Relaxed crystal structures

Li2FeO3 (P-1), relaxed in r2SCAN+U:
{"group": "P-1", "cell": {"a": 4.927, "b": 4.925, "c": 4.97, "alpha": 100.55, "beta": 72.41, "gamma": 116.5}, "sites": [["Fe", "2i", 0.8292, 0.1693, 0.0002], ["Li", "1e", 0.5, 0.5, 0], ["Li", "1g", 0, 0.5, 0.5], ["Li", "2i", 0.6521, 0.8177, 0.4974], ["O", "2i", 0.057, 0.134, 0.2265], ["O", "2i", 0.7626, 0.4818, 0.2329], ["O", "2i", 0.4045, 0.8425, 0.2287]]}
